Relaxed structures: Pm-3m YMg(100) on P4/nmm Ba2OTe(001)

9 cells of YMg(100) on 5 of Ba2OTe(001), with [001] along [120]; the film is strained by −1.2% and −1.2% in the plane and +1.5% along its normal. The learned potential PET-MAD placed the film on the substrate, for up to three pairs of terminations. DFT then relaxed up to 6 Å on each side of the interface, with the rest of the substrate held and the rest of the film rigid, and the same atoms of each slab alone.

The interface (40 Ba, 36 Mg, 20 O, 20 Te and 36 Y atoms), relaxed in r2SCAN+rVV10:
152
Lattice="5.0417 10.0835 0 -10.0835 5.0417 0 0 0 48" pbc="T T F"
Ba -5.038 2.524 7.46
Ba 0.003 2.524 7.46
Ba -5.038 7.565 7.46
Ba 0.003 7.565 7.46
Ba -5.038 12.607 7.46
Te -7.561 5.045 7.781
Te -2.519 5.045 7.781
Te 2.523 5.045 7.781
Te -2.519 10.087 7.781
Te 2.523 10.087 7.781
O -5.037 2.526 9.84
O 0.005 2.526 9.84
O -5.037 7.567 9.84
O 0.005 7.567 9.84
O -5.037 12.609 9.84
Ba -2.528 2.521 10.741
Ba -5.048 5.042 10.746
Ba -0.006 5.042 10.746
Ba -7.57 7.563 10.741
Ba -2.528 7.563 10.741
Ba 2.514 7.563 10.741
Ba -5.048 10.083 10.746
Ba -0.006 10.083 10.746
Ba 5.036 10.083 10.746
Ba -2.528 12.605 10.741
O -7.563 5.042 11.622
O -2.521 5.042 11.622
O 2.521 5.042 11.622
O -2.521 10.084 11.622
O 2.521 10.084 11.622
Te -5.042 2.521 13.707
Te 0 2.521 13.707
Te -5.042 7.563 13.707
Te 0 7.563 13.707
Te -5.042 12.604 13.707
Ba -7.563 5.042 14.061
Ba -2.521 5.042 14.061
Ba 2.521 5.042 14.061
Ba -2.521 10.084 14.061
Ba 2.521 10.084 14.061
Ba -5.042 2.521 17.375
Ba 0 2.521 17.375
Ba -5.042 7.563 17.375
Ba 0 7.563 17.375
Ba -5.042 12.604 17.375
Te -7.563 5.042 17.729
Te -2.521 5.042 17.729
Te 2.521 5.042 17.729
Te -2.521 10.084 17.729
Te 2.521 10.084 17.729
O -5.042 2.521 19.814
O 0 2.521 19.814
O -5.042 7.563 19.814
O 0 7.563 19.814
O -5.042 12.604 19.814
Ba -2.551 2.532 20.62
Ba 0.01 5.073 20.62
Ba -7.532 7.556 20.62
Ba -5.05 15.096 20.62
Ba -5.042 5.043 20.74
Ba -2.529 7.566 20.715
Ba 2.522 7.564 20.739
Ba -5.039 10.093 20.717
Ba 0 10.076 20.716
Ba -2.512 12.605 20.717
O -2.459 4.999 21.562
O 2.477 4.984 21.563
O -7.622 5.09 21.563
O -2.519 10.086 21.587
O 2.568 10.147 21.562
Te -5.076 2.625 23.703
Te -5.003 7.466 23.697
Te 0.102 7.603 23.702
Te -5.141 12.572 23.698
Ba -7.609 5.042 24.001
Ba -2.473 5.051 24
Ba -7.555 10.04 24.001
Ba -2.519 10.088 24.035
Ba 2.519 10.135 24
Te 0.001 2.53 25.024
Y -5.745 3.2 26.914
Y -4.337 6.911 26.911
Y 0.667 8.282 26.914
Y -5.707 11.914 26.912
Y -2.43 1.763 27.231
Y -0.77 4.966 27.23
Y -9.31 5.147 27.234
Y -7.653 8.348 27.235
Y -2.52 10.098 27.447
Mg -3.413 4.321 28.876
Mg -6.666 5.792 28.877
Mg 1.786 5.951 28.877
Mg 3.258 9.204 28.876
Mg -1.728 7.488 28.951
Mg -5.13 9.305 28.951
Mg 0.09 10.891 28.951
Mg -3.313 12.708 28.952
Mg -0.001 2.536 29.143
Y -5.856 3.342 30.819
Y -4.225 6.771 30.82
Y 0.807 8.393 30.82
Y -5.847 11.803 30.819
Y -2.521 1.706 30.871
Y -9.253 5.056 30.871
Y -0.829 5.058 30.871
Y -7.561 8.407 30.871
Y -2.52 10.098 30.88
Mg 0.001 2.535 32.762
Mg -3.36 4.216 32.762
Mg -6.722 5.897 32.762
Mg 1.681 5.897 32.762
Mg -1.68 7.577 32.762
Mg -5.041 9.258 32.762
Mg 3.362 9.258 32.762
Mg 0.001 10.938 32.762
Mg -3.36 12.619 32.762
Y -2.52 1.695 34.692
Y -5.881 3.376 34.692
Y -9.242 5.056 34.692
Y -0.839 5.056 34.692
Y -4.201 6.737 34.692
Y -7.562 8.418 34.692
Y 0.841 8.418 34.692
Y -2.52 10.098 34.692
Y -5.881 11.779 34.692
Mg 0.003 2.535 36.595
Mg -3.358 4.215 36.595
Mg -6.72 5.896 36.595
Mg 1.683 5.896 36.595
Mg -1.678 7.577 36.595
Mg -5.039 9.257 36.595
Mg 3.364 9.257 36.595
Mg 0.003 10.938 36.595
Mg -3.358 12.618 36.595
Y -2.52 1.693 38.533
Y -5.881 3.374 38.533
Y -9.242 5.054 38.533
Y -0.839 5.054 38.533
Y -4.201 6.735 38.533
Y -7.562 8.415 38.533
Y 0.841 8.415 38.533
Y -2.52 10.096 38.533
Y -5.881 11.777 38.533
Mg 0.002 2.533 40.508
Mg -3.359 4.213 40.508
Mg -6.72 5.894 40.508
Mg 1.683 5.894 40.508
Mg -1.678 7.575 40.508
Mg -5.039 9.255 40.508
Mg 3.364 9.255 40.508
Mg 0.002 10.936 40.508
Mg -3.359 12.616 40.508

The strained slab of Pm-3m YMg(100) alone (36 Mg and 36 Y atoms), relaxed in r2SCAN+rVV10:
72
Lattice="5.0417 10.0835 0 -10.0835 5.0417 0 0 0 26.88" pbc="T T F"
Y -2.52 1.697 6.763
Y -5.881 3.378 6.763
Y -9.243 5.059 6.763
Y -0.84 5.059 6.763
Y -4.201 6.739 6.763
Y -7.562 8.42 6.763
Y 0.841 8.42 6.763
Y -2.52 10.1 6.763
Y -5.881 11.781 6.763
Mg 0.001 2.537 8.595
Mg -3.361 4.218 8.595
Mg -6.722 5.899 8.595
Mg 1.681 5.899 8.595
Mg -1.68 7.579 8.595
Mg -5.041 9.26 8.595
Mg 3.362 9.26 8.595
Mg 0.001 10.94 8.595
Mg -3.361 12.621 8.595
Y -2.52 1.697 10.487
Y -5.881 3.378 10.487
Y -9.243 5.059 10.487
Y -0.84 5.059 10.487
Y -4.201 6.739 10.487
Y -7.562 8.42 10.487
Y 0.841 8.42 10.487
Y -2.52 10.1 10.487
Y -5.881 11.781 10.487
Mg 0 2.537 12.419
Mg -3.361 4.218 12.419
Mg -6.722 5.899 12.419
Mg 1.681 5.899 12.419
Mg -1.68 7.579 12.419
Mg -5.042 9.26 12.419
Mg 3.361 9.26 12.419
Mg 0 10.94 12.419
Mg -3.361 12.621 12.419
Y -2.521 1.697 14.349
Y -5.882 3.378 14.349
Y -9.243 5.058 14.349
Y -0.84 5.058 14.349
Y -4.201 6.739 14.349
Y -7.562 8.419 14.349
Y 0.841 8.419 14.349
Y -2.521 10.1 14.349
Y -5.882 11.781 14.349
Mg 0.002 2.537 16.252
Mg -3.359 4.217 16.252
Mg -6.72 5.898 16.252
Mg 1.683 5.898 16.252
Mg -1.678 7.579 16.252
Mg -5.04 9.259 16.252
Mg 3.363 9.259 16.252
Mg 0.002 10.94 16.252
Mg -3.359 12.62 16.252
Y -2.521 1.695 18.189
Y -5.882 3.376 18.189
Y -9.243 5.056 18.189
Y -0.84 5.056 18.189
Y -4.201 6.737 18.189
Y -7.562 8.417 18.189
Y 0.841 8.417 18.189
Y -2.521 10.098 18.189
Y -5.882 11.779 18.189
Mg 0.002 2.535 20.165
Mg -3.359 4.215 20.165
Mg -6.721 5.896 20.165
Mg 1.682 5.896 20.165
Mg -1.679 7.577 20.165
Mg -5.04 9.257 20.165
Mg 3.363 9.257 20.165
Mg 0.002 10.938 20.165
Mg -3.359 12.618 20.165

The interface (40 Ba, 36 Mg, 20 O, 20 Te and 36 Y atoms), relaxed in r2SCAN+rVV10:
152
Lattice="5.0417 10.0835 0 -10.0835 5.0417 0 0 0 46.08" pbc="T T F"
Ba -5.038 2.524 6.578
Ba 0.003 2.524 6.578
Ba -5.038 7.565 6.578
Ba 0.003 7.565 6.578
Ba -5.038 12.607 6.578
Te -7.561 5.045 6.9
Te -2.519 5.045 6.9
Te 2.523 5.045 6.9
Te -2.519 10.087 6.9
Te 2.523 10.087 6.9
O -5.037 2.526 8.958
O 0.005 2.526 8.958
O -5.037 7.567 8.958
O 0.005 7.567 8.958
O -5.037 12.609 8.958
Ba -2.528 2.521 9.86
Ba -5.048 5.042 9.864
Ba -0.006 5.042 9.864
Ba -7.57 7.563 9.86
Ba -2.528 7.563 9.86
Ba 2.514 7.563 9.86
Ba -5.048 10.083 9.864
Ba -0.006 10.083 9.864
Ba 5.036 10.083 9.864
Ba -2.528 12.605 9.86
O -7.563 5.042 10.741
O -2.521 5.042 10.741
O 2.521 5.042 10.741
O -2.521 10.084 10.741
O 2.521 10.084 10.741
Te -5.042 2.521 12.825
Te 0 2.521 12.825
Te -5.042 7.563 12.825
Te 0 7.563 12.825
Te -5.042 12.604 12.825
Ba -7.563 5.042 13.18
Ba -2.521 5.042 13.18
Ba 2.521 5.042 13.18
Ba -2.521 10.084 13.18
Ba 2.521 10.084 13.18
Ba -5.042 2.521 16.494
Ba 0 2.521 16.494
Ba -5.042 7.563 16.494
Ba 0 7.563 16.494
Ba -5.042 12.604 16.494
Te -7.563 5.042 16.848
Te -2.521 5.042 16.848
Te 2.521 5.042 16.848
Te -2.521 10.084 16.848
Te 2.521 10.084 16.848
O -5.042 2.521 18.933
O 0 2.521 18.933
O -5.042 7.563 18.933
O 0 7.563 18.933
O -5.042 12.604 18.933
Ba -2.532 2.513 19.814
Ba -5.036 5.028 19.815
Ba -0.008 5.04 19.806
Ba -7.563 7.55 19.805
Ba -2.52 7.559 19.822
Ba 2.523 7.567 19.806
Ba -5.03 10.081 19.805
Ba -0.002 10.093 19.814
Ba -2.507 12.605 19.814
Ba -5.04 15.123 19.821
O -7.555 5.038 20.714
O -2.517 5.031 20.714
O -7.56 10.078 20.685
O -2.519 10.083 20.714
O 2.518 10.077 20.714
Te 0.002 12.599 22.675
Te 0.065 2.466 22.772
Te -0.043 7.494 22.771
Te -4.988 7.617 22.769
Te -5.099 12.646 22.768
Ba -7.548 4.992 23.139
Ba -2.56 5.025 23.139
Ba -7.558 10.077 23.083
Ba -2.474 10.088 23.138
Ba 2.515 10.119 23.138
Mg 0.543 2.193 25.738
Mg -0.297 7.021 25.739
Mg -4.707 8.07 25.735
Mg -5.547 12.907 25.735
Mg -2.686 3.166 26.325
Mg -5.675 4.827 26.318
Mg 0.688 10.258 26.328
Mg -2.295 11.928 26.322
Mg -7.535 10.065 26.437
Y -3.302 5.927 28.124
Y -1.689 9.165 28.128
Y -4.943 10.814 28.149
Y 3.45 10.872 28.127
Y -3.395 14.3 28.125
Y -0.044 4.278 28.154
Y -6.79 7.473 28.151
Y 1.799 7.615 28.152
Y 0.028 12.588 28.403
Mg -7.534 10.066 30.029
Mg 0.838 1.686 30.116
Mg -2.455 3.35 30.085
Mg -5.861 5.063 30.085
Mg -0.791 6.735 30.116
Mg -4.199 8.356 30.115
Mg 0.873 10.028 30.085
Mg -2.532 11.742 30.085
Mg -5.825 13.403 30.115
Y 0.027 4.184 32.003
Y -3.334 5.865 32.003
Y -6.695 7.545 32.003
Y 1.707 7.545 32.003
Y -1.654 9.226 32.003
Y -5.015 10.906 32.003
Y 3.388 10.906 32.003
Y 0.027 12.587 32.003
Y -3.334 14.268 32.003
Mg -2.494 3.344 33.933
Mg -5.855 5.024 33.933
Mg -9.216 6.705 33.933
Mg -0.813 6.705 33.933
Mg -4.174 8.386 33.933
Mg -7.536 10.066 33.933
Mg 0.867 10.066 33.933
Mg -2.494 11.747 33.933
Mg -5.855 13.427 33.933
Y 0.025 4.185 35.851
Y -3.336 5.866 35.851
Y -6.697 7.546 35.851
Y 1.706 7.546 35.851
Y -1.656 9.227 35.851
Y -5.017 10.908 35.851
Y 3.386 10.907 35.851
Y 0.025 12.588 35.851
Y -3.336 14.269 35.851
Mg -2.492 3.345 37.775
Mg -5.854 5.026 37.775
Mg -9.215 6.706 37.775
Mg -0.812 6.706 37.775
Mg -4.173 8.387 37.775
Mg -7.534 10.068 37.775
Mg 0.869 10.068 37.775
Mg -2.492 11.748 37.775
Mg -5.854 13.429 37.775
Y 0.028 4.183 39.636
Y -3.333 5.864 39.636
Y -6.694 7.545 39.636
Y 1.708 7.545 39.636
Y -1.653 9.225 39.636
Y -5.014 10.906 39.636
Y 3.389 10.906 39.636
Y 0.028 12.586 39.636
Y -3.333 14.267 39.636

The strained slab of Pm-3m YMg(100) alone (36 Mg and 36 Y atoms), relaxed in r2SCAN+rVV10:
72
Lattice="5.0417 10.0835 0 -10.0835 5.0417 0 0 0 26.88" pbc="T T F"
Mg -2.505 3.334 6.671
Mg -5.847 5.01 6.669
Mg -9.216 6.701 6.663
Mg -0.815 6.704 6.657
Mg -4.171 8.384 6.667
Mg -7.529 10.063 6.665
Mg 0.867 10.078 6.671
Mg -2.479 11.744 6.669
Mg -5.854 13.426 6.665
Y 0.029 4.181 8.704
Y -3.331 5.864 8.711
Y -6.693 7.542 8.705
Y 1.709 7.543 8.704
Y -1.652 9.221 8.712
Y -5.012 10.905 8.705
Y 3.393 10.902 8.71
Y 0.029 12.585 8.717
Y -3.334 14.267 8.709
Mg -2.49 3.342 10.637
Mg -5.854 5.024 10.637
Mg -9.213 6.704 10.636
Mg -0.809 6.701 10.636
Mg -4.175 8.384 10.636
Mg -7.534 10.064 10.633
Mg 0.87 10.062 10.637
Mg -2.494 11.745 10.637
Mg -5.854 13.423 10.636
Y 0.029 4.182 12.537
Y -3.332 5.863 12.537
Y -6.694 7.543 12.537
Y 1.709 7.543 12.537
Y -1.652 9.224 12.537
Y -5.013 10.905 12.537
Y 3.39 10.905 12.537
Y 0.029 12.585 12.537
Y -3.332 14.266 12.537
Mg -2.492 3.342 14.467
Mg -5.853 5.022 14.467
Mg -9.214 6.703 14.467
Mg -0.812 6.703 14.467
Mg -4.173 8.384 14.467
Mg -7.534 10.064 14.467
Mg 0.869 10.064 14.467
Mg -2.492 11.745 14.467
Mg -5.853 13.425 14.467
Y 0.027 4.183 16.385
Y -3.334 5.864 16.385
Y -6.696 7.544 16.385
Y 1.707 7.544 16.385
Y -1.654 9.225 16.385
Y -5.015 10.905 16.385
Y 3.388 10.905 16.385
Y 0.027 12.586 16.385
Y -3.335 14.267 16.385
Mg -2.491 3.343 18.309
Mg -5.852 5.024 18.309
Mg -9.213 6.704 18.309
Mg -0.81 6.704 18.309
Mg -4.171 8.385 18.309
Mg -7.532 10.066 18.309
Mg 0.87 10.065 18.309
Mg -2.491 11.746 18.309
Mg -5.852 13.427 18.309
Y 0.03 4.181 20.17
Y -3.331 5.862 20.17
Y -6.693 7.543 20.17
Y 1.71 7.543 20.17
Y -1.651 9.223 20.17
Y -5.012 10.904 20.17
Y 3.391 10.904 20.17
Y 0.03 12.584 20.17
Y -3.331 14.265 20.17
